Relaxed surfaces of V3Ni10Al (C2/m)

Miller indices refer to the conventional cell with roughly a = 7.1 Å, b = 6.9 Å, c = 12.8 Å, beta = 98.3°. A slab's termination, or an adsorbate's site, needn't be the most stable one. Unless it was free, the lattice is the bulk crystal's, which may come from another functional.

A (001) slab (2 Al, 20 Ni and 6 V atoms), relaxed in r2SCAN:
28
Lattice="4.9428 0 0 -0.1641 4.9401 0 0 0 25.4917" pbc="T T F"
Al 3.603 1.296 7.179
Ni 1.132 1.293 7.47
Ni 1.053 3.763 7.477
Ni 3.524 3.766 7.47
Ni 2.493 0.146 9.165
Ni 4.716 2.444 9.165
V 2.248 2.607 9.176
V -0.146 4.923 9.175
Ni 1.133 1.295 10.955
Ni 3.605 1.294 11.002
Ni 1.051 3.765 10.95
Ni 3.523 3.765 10.955
Ni 4.892 0.049 12.746
V 2.415 0.065 12.746
Ni 2.317 2.54 12.746
V 4.794 2.524 12.746
Ni 1.133 1.295 14.537
Ni 3.605 1.295 14.489
Ni 1.051 3.765 14.541
Ni 3.523 3.765 14.537
Ni 2.494 0.146 16.327
Ni 4.716 2.443 16.327
V 2.248 2.606 16.317
V -0.145 4.922 16.316
Ni 1.135 1.296 18.022
Ni 1.049 3.767 18.014
Ni 3.521 3.763 18.022
Al 3.606 1.293 18.313

A (11-2) slab (6 Al, 60 Ni and 18 V atoms), relaxed in r2SCAN:
84
Lattice="4.9428 0 0 1.0101 15.2919 0 0 0 24.894" pbc="T T F"
Al 1.26 7.956 7.06
Ni 2.3 10.192 7.299
Ni 2.408 1.446 7.419
Ni 4.953 1.439 7.417
Ni 1.192 3.647 7.351
Ni 2.443 5.79 7.404
Ni 4.939 5.842 7.409
Ni 3.71 8.041 7.395
V 4.748 10.265 7.435
Ni 1.075 12.358 7.37
Ni 3.506 12.361 7.357
Ni 2.248 14.578 7.357
V 4.721 14.61 7.434
V 3.665 3.645 7.46
V 2.346 11.632 9.195
V 1.186 0.651 9.323
V 1.216 4.937 9.293
Ni 1.077 9.418 9.325
Ni 3.66 0.7 9.41
Ni 2.407 2.859 9.431
Ni 4.873 2.865 9.421
Ni 3.656 5.117 9.441
Ni 2.319 7.246 9.388
Al 4.788 7.313 9.375
Ni 3.525 9.503 9.366
Ni 4.799 11.633 9.443
Ni 0.988 13.801 9.4
Ni 3.464 13.787 9.412
Ni 1.119 2.069 11.431
Ni 4.781 4.241 11.444
Ni 2.307 4.262 11.429
Ni 0.979 6.423 11.366
Al 1.057 10.737 11.38
Ni 3.493 10.837 11.422
Ni 2.138 12.949 11.393
Ni 3.395 15.189 11.426
Ni 5.864 15.181 11.435
V 3.593 2.091 11.452
V 3.429 6.409 11.53
Ni 2.256 8.557 11.452
Ni 4.707 8.626 11.458
V 4.589 13.09 11.475
V 1.021 3.456 13.442
V 1.036 7.749 13.419
Ni 0.917 12.213 13.436
Ni 3.369 12.282 13.442
V 2.196 14.43 13.364
Ni 2.308 1.286 13.465
Ni 4.776 1.306 13.45
Ni 3.496 3.478 13.463
Ni 2.23 5.65 13.468
Ni 4.703 5.658 13.459
Ni 3.486 7.89 13.501
Ni 2.132 10.002 13.472
Al 4.567 10.102 13.514
Ni 4.645 14.416 13.528
Ni 0.959 0.43 15.453
Ni 2.208 2.688 15.463
Ni 4.684 2.682 15.473
Ni 0.955 4.847 15.484
Ni 4.637 7.038 15.494
Ni 2.16 7.052 15.482
Ni 0.826 9.206 15.451
Ni 2.1 11.336 15.528
Al 5.78 13.526 15.519
Ni 3.305 13.594 15.506
V 3.399 0.61 15.601
V 3.428 4.897 15.571
Ni 4.548 11.421 15.569
V 3.278 9.207 15.699
V 0.95 1.902 17.434
Ni 3.423 1.9 17.542
Ni 2.207 4.102 17.475
Ni 4.604 4.108 17.477
V 0.904 6.229 17.46
Ni 3.377 6.262 17.537
Ni 2.118 8.478 17.537
Ni 4.55 8.481 17.524
V 0.877 10.574 17.458
Ni 1.915 12.799 17.499
Ni 3.181 15.049 17.49
Ni 5.629 14.997 17.485
Ni 3.324 10.647 17.595
Al 4.365 12.883 17.834

A (112) slab (6 Al, 60 Ni and 18 V atoms, net moment 1.4 μB), relaxed in r2SCAN:
84
Lattice="4.9428 0 0 1.6664 16.882 0 0 0 25.424" pbc="T T F"
Ni 1.18 1.62 7.327
Ni 3.597 1.529 7.399
Ni 2.398 3.672 7.552
V 4.833 3.613 7.72
Ni 1.195 5.799 7.924
Ni 3.603 5.802 7.928
Ni 2.418 7.917 8.141
V 4.896 7.879 8.225
Ni 1.247 10.079 8.432
Ni 3.659 10.065 8.425
Ni 2.481 12.221 8.586
V 4.908 12.079 8.657
Al 6.313 14.372 8.736
Al 2.813 16.592 8.831
Ni 3.877 14.36 8.937
Ni 5.252 16.58 9.103
V 2.418 2.088 9.307
Ni 4.885 1.817 9.442
Ni 1.119 4.112 9.718
Ni 3.599 4.123 9.74
V 2.373 6.321 9.918
Ni 4.851 6.263 10.009
Ni 1.166 8.426 10.276
Ni 3.636 8.438 10.287
V 2.511 10.638 10.367
Ni 4.97 10.575 10.577
Ni 3.741 12.722 10.679
Ni 6.192 12.772 10.705
Ni 2.553 15.025 10.905
Ni 5.025 15.021 10.984
Ni 2.127 0.314 11.093
V 4.604 0.259 11.261
Ni 3.488 2.444 11.499
Ni 1.019 2.478 11.526
Ni 2.301 4.634 11.811
V 4.772 4.608 11.837
Ni 1.104 6.797 12.12
Ni 3.566 6.787 12.112
V 4.769 8.826 12.398
Ni 2.324 9.018 12.36
Ni 3.634 11.127 12.609
Al 1.135 11.134 12.688
Al 2.554 13.351 12.738
Ni 4.999 13.358 12.817
V 3.86 15.661 13.025
Ni 6.305 15.467 13.065
Ni 0.915 0.808 13.306
Ni 3.398 0.818 13.314
V 2.191 2.997 13.584
Ni 4.662 2.97 13.611
Ni 1.001 5.126 13.897
Ni 3.474 5.16 13.925
V 2.358 7.346 14.161
Ni 4.836 7.29 14.332
Ni 3.604 9.465 14.44
Ni 1.133 9.461 14.519
Ni 2.439 11.714 14.72
Ni 4.892 11.764 14.746
Ni 3.665 13.912 14.846
V 6.121 13.851 15.061
Ni 4.994 16.049 15.138
Ni 2.521 16.061 15.15
Ni 2.113 1.34 15.415
V 4.589 1.286 15.507
Ni 0.901 3.49 15.705
Ni 3.364 3.48 15.683
Ni 2.075 5.786 15.981
V 4.544 5.516 16.117
Ni 3.377 7.905 16.32
Ni 4.751 10.126 16.487
Al 0.872 7.893 16.594
Al 2.315 10.114 16.688
Ni 6.151 12.268 16.838
V 3.722 12.405 16.766
Ni 2.445 14.408 16.997
Ni 4.969 14.42 17.004
V 3.733 16.607 17.192
Ni 6.211 16.572 17.284
Ni 0.826 1.801 17.507
Ni 3.359 1.799 17.503
V 2.129 3.995 17.696
Ni 4.564 3.925 17.869
Ni 3.363 6.071 18.026
Ni 0.836 5.981 18.098

A (111) slab (6 Al, 60 Ni and 18 V atoms), relaxed in r2SCAN:
84
Lattice="4.9428 0 0 1.5023 14.1067 0 0 0 27.5364" pbc="T T F"
Al 4.917 2.717 7.308
Ni 2.465 2.587 7.445
Ni 0.981 0.493 7.585
V 3.439 0.422 7.695
Ni 3.682 12.472 7.961
Ni 6.214 12.476 7.965
Ni 2.42 10.278 8.234
V 4.893 10.268 8.324
Ni 1.182 8.159 8.597
Ni 3.586 8.151 8.601
Ni 2.359 5.97 8.823
V 4.829 5.952 8.945
Ni 1.147 3.811 9.137
Ni 3.604 3.849 9.141
Ni 2.253 1.497 9.52
Ni 4.703 1.57 9.517
V 2.522 13.508 9.687
Ni 4.983 13.505 9.916
Ni 6.101 11.34 10.157
Ni 3.631 11.358 10.164
V 2.362 9.212 10.371
Ni 4.835 9.182 10.474
Ni 1.098 7.037 10.772
Ni 3.587 7.047 10.783
V 2.395 5.012 10.954
Ni 4.837 4.818 11.1
Al 1.073 2.686 11.304
Ni 3.508 2.728 11.377
Ni 2.135 0.466 11.748
Al 4.573 0.517 11.788
Ni 2.311 12.468 12.012
V 4.757 12.3 12.086
Ni 3.554 10.249 12.361
Ni 6.035 10.26 12.368
Ni 2.293 8.105 12.662
V 4.77 8.094 12.692
Ni 3.486 5.937 12.964
Ni 1.012 5.963 12.976
Ni 2.142 3.796 13.206
V 4.596 3.795 13.36
Ni 0.919 1.629 13.588
Ni 3.369 1.671 13.631
Ni 3.594 13.443 13.905
Ni 6.044 13.484 13.948
V 2.367 11.318 14.176
Ni 4.821 11.318 14.331
Ni 1.008 9.151 14.561
Ni 3.477 9.176 14.573
V 2.193 7.02 14.845
Ni 4.67 7.008 14.875
Ni 0.928 4.853 15.168
Ni 3.409 4.865 15.175
V 2.206 2.814 15.45
Ni 4.652 2.645 15.524
Al 0.887 0.489 15.749
Ni 3.325 0.54 15.788
Ni 3.454 12.386 16.159
Al 5.89 12.427 16.232
Ni 2.126 10.295 16.436
V 4.568 10.101 16.582
Ni 0.922 8.077 16.764
Ni 3.376 8.066 16.753
Ni 2.128 5.931 17.062
V 4.602 5.902 17.165
Ni 0.862 3.773 17.379
Ni 3.332 3.755 17.372
Ni 1.979 1.608 17.621
V 4.442 1.606 17.849
Ni 2.26 13.543 18.019
Ni 4.709 13.616 18.016
Ni 3.359 11.264 18.396
Ni 5.816 11.303 18.399
V 2.134 9.161 18.592
Ni 4.604 9.143 18.714
Ni 0.838 6.954 18.94
Ni 3.377 6.963 18.935
V 2.07 4.845 19.213
Ni 4.543 4.835 19.303
Ni 0.75 2.638 19.571
Ni 3.281 2.642 19.575
V 2.021 0.584 19.841
Ni 4.479 0.514 19.952
Ni 4.498 12.527 20.092
Al 2.046 12.397 20.228
